Relaxed structures from a DFT study of a free-standing (100) film of 8 cation layers cut from tetragonal (P42/nmc) HfO2; indexed on a 3.6 × 3.6 × 5.2 Å cell, with 3 NH3 taken up on each face per 37 Å² cell

They can include metastable forms, forms that only their symmetry keeps from distorting, and reference structures, such as a clean host or a free molecule. Many lattices were held, and may come from another functional. Learned potentials proposed many of the starting structures, and made any amorphous part.

A film (18 H, 16 Hf, 6 N and 32 O atoms), relaxed in r2SCAN+rVV10:
72
Lattice="5.1571 0 0 0 7.1306 0 0 0 33.5" pbc="T T F"
H 5.138 5.408 7.007
N 4.642 5.022 7.806
H 1.75 6.809 7.802
H 3.155 0.509 7.92
H 3.024 3.645 7.981
H 1.361 3.669 7.967
H 3.842 5.638 7.973
H 2.141 2.25 8.321
N 2.367 0.156 8.45
N 2.178 3.275 8.429
H 0.059 5.17 8.643
H 4.534 1.966 9.636
O 3.861 1.933 10.325
O 1.055 5.344 10.364
O 3.536 5.304 10.531
Hf 2.242 7.034 10.569
O 1.296 1.772 10.707
Hf 2.245 3.625 10.708
Hf 4.843 5.359 12.05
O 3.507 0.151 12.196
Hf 5.029 1.769 12.277
O 3.497 3.443 12.322
O 0.881 3.687 12.311
O 0.907 7.005 12.33
O 1.426 1.799 13.942
O 4.079 5.399 13.979
Hf 2.506 0.002 14.1
O 4.012 1.732 14.133
Hf 2.505 3.557 14.158
O 1.556 5.332 14.274
O 1.017 0.056 15.802
Hf 5.111 1.787 15.847
Hf 5.133 5.352 15.778
O 1.025 3.514 15.894
O 3.606 3.617 15.854
O 3.603 7.06 15.871
O 4.099 1.81 17.618
O 1.536 5.403 17.603
Hf 2.61 0.003 17.656
O 1.53 1.729 17.688
Hf 2.566 3.559 17.718
O 4.107 5.297 17.656
O 0.979 3.582 19.221
Hf 0.073 5.374 19.329
O 3.692 0.044 19.395
Hf 0.024 1.792 19.398
O 1.12 0.005 19.546
O 3.602 3.447 19.506
O 4.242 5.373 21.145
Hf 2.661 0.023 21.23
O 1.663 1.914 21.174
O 1.694 5.265 21.167
O 4.208 1.647 21.338
Hf 2.899 3.58 21.461
O 1.211 0.044 22.829
Hf 0.3 5.314 22.783
Hf 0.361 1.947 22.914
O 1.511 3.629 23.075
O 4.168 3.598 23.052
O 3.742 6.745 23.102
H 3.205 6.867 23.888
H 3.208 3.743 24.857
N 0.218 1.597 25.023
N 0.266 5.616 25.075
H 0.163 6.634 25.195
H 4.633 5.173 25.535
H 1.13 5.283 25.516
H 0.99 1.267 25.593
H 4.77 2.143 25.626
H 1.869 3.259 25.586
N 2.677 3.868 25.725
H 3.21 3.471 26.493

A film (18 H, 16 Hf, 6 N and 32 O atoms), relaxed in r2SCAN+rVV10:
72
Lattice="5.1571 0 0 0 7.1306 0 0 0 33.5" pbc="T T F"
H 4.517 1.888 7.003
N 5.048 1.486 7.769
H 0.7 2.092 7.91
H 2.933 3.198 7.869
H 1.566 4.09 7.909
H 1.448 0.067 7.978
H 3.103 0.174 7.962
H 2.411 5.845 8.3
N 2.31 6.863 8.421
N 2.335 3.748 8.476
H 4.517 1.611 8.637
H 4.53 5.62 9.609
O 1.055 1.702 10.423
O 3.555 1.756 10.443
O 3.993 5.743 10.395
Hf 2.199 3.394 10.585
Hf 2.271 0.033 10.713
O 1.364 5.309 10.667
Hf 4.824 1.764 12.035
O 3.509 3.703 12.163
O 0.888 3.434 12.294
Hf 5.064 5.321 12.261
O 0.881 0.079 12.353
O 3.481 7.115 12.352
O 4.142 1.912 13.995
O 1.443 5.313 13.959
Hf 2.573 3.559 14.113
O 4.034 5.322 14.094
Hf 2.468 7.096 14.159
O 1.609 1.79 14.276
O 3.613 0.038 15.847
Hf 0.012 1.81 15.78
Hf 5.108 5.323 15.836
O 0.997 7.079 15.819
O 1.048 3.618 15.889
O 3.608 3.565 15.879
O 1.547 1.75 17.612
O 4.144 1.804 17.622
Hf 2.644 0.045 17.665
Hf 2.583 3.558 17.721
O 4.141 5.332 17.653
O 1.6 5.419 17.684
O 0.987 3.578 19.225
Hf 0.127 5.402 19.342
O 3.716 0.047 19.408
Hf 0.022 1.809 19.389
O 1.15 0.055 19.542
O 3.61 3.458 19.506
O 1.713 5.289 21.148
O 4.27 5.385 21.149
Hf 2.687 0.047 21.24
O 1.705 1.934 21.206
O 4.242 1.666 21.339
Hf 2.928 3.604 21.466
O 1.231 0.059 22.834
Hf 0.324 5.336 22.788
Hf 0.396 1.974 22.916
O 4.197 3.612 23.059
O 1.54 3.666 23.079
O 3.759 6.755 23.107
H 3.225 6.881 23.894
H 3.238 3.758 24.863
N 0.262 1.619 25.025
N 0.288 5.633 25.081
H 0.188 6.65 25.203
H 4.654 5.191 25.541
H 1.152 5.298 25.521
H 1.033 1.275 25.589
H 4.825 2.17 25.635
H 1.899 3.274 25.591
N 2.708 3.882 25.731
H 3.24 3.481 26.497

A film (18 H, 16 Hf, 6 N and 32 O atoms), relaxed in r2SCAN+rVV10:
72
Lattice="5.1571 0 0 0 7.1306 0 0 0 33.5" pbc="T T F"
H 4.513 5.263 6.998
N 5.044 5.664 7.765
H 1.559 3.058 7.9
H 2.932 3.941 7.859
H 0.698 5.059 7.904
H 3.105 6.971 7.949
H 1.45 7.079 7.969
H 2.414 1.299 8.294
N 2.313 0.28 8.411
N 2.333 3.392 8.466
H 4.514 5.534 8.633
H 4.541 1.518 9.607
O 3.989 1.409 10.386
O 1.06 5.436 10.414
O 3.559 5.381 10.433
Hf 2.202 3.741 10.575
O 1.363 1.827 10.657
Hf 2.273 7.107 10.703
Hf 4.828 5.375 12.024
O 3.51 3.436 12.158
O 3.484 0.026 12.34
Hf 5.065 1.816 12.255
O 0.889 3.702 12.283
O 0.884 7.06 12.343
O 1.45 1.826 13.951
O 4.139 5.234 13.983
O 4.038 1.809 14.09
Hf 2.574 3.582 14.102
Hf 2.474 0.037 14.15
O 1.601 5.347 14.263
O 1.002 0.06 15.806
Hf 5.122 1.82 15.829
Hf 0.005 5.332 15.768
O 3.617 7.076 15.842
O 1.053 3.529 15.885
O 3.612 3.584 15.864
O 4.131 1.799 17.617
O 4.14 5.304 17.637
O 1.572 5.408 17.606
Hf 2.641 0.01 17.653
O 1.559 1.733 17.674
Hf 2.588 3.56 17.711
O 1.001 3.58 19.213
Hf 0.102 5.378 19.318
O 3.72 0.037 19.384
Hf 0.052 1.788 19.391
O 1.155 0.011 19.542
O 3.635 3.458 19.499
O 4.267 5.402 21.137
Hf 2.699 0.017 21.229
O 1.704 1.929 21.175
O 1.716 5.256 21.158
O 4.243 1.622 21.326
Hf 2.938 3.589 21.448
O 1.233 0.046 22.815
Hf 0.33 5.323 22.779
Hf 0.415 1.969 22.894
O 4.237 3.595 22.996
O 1.577 3.652 23.113
O 3.756 6.713 23.109
H 3.254 6.905 23.903
H 2.568 3.682 24.872
N 0.309 1.576 25.002
N 0.2 5.52 25.092
H 1.108 1.046 25.343
H 5.143 6.501 25.299
H 4.583 4.93 25.448
H 0.281 2.397 25.601
H 1.044 5.274 25.6
H 3.545 2.745 25.733
N 3.066 3.643 25.768
H 2.37 3.547 26.502
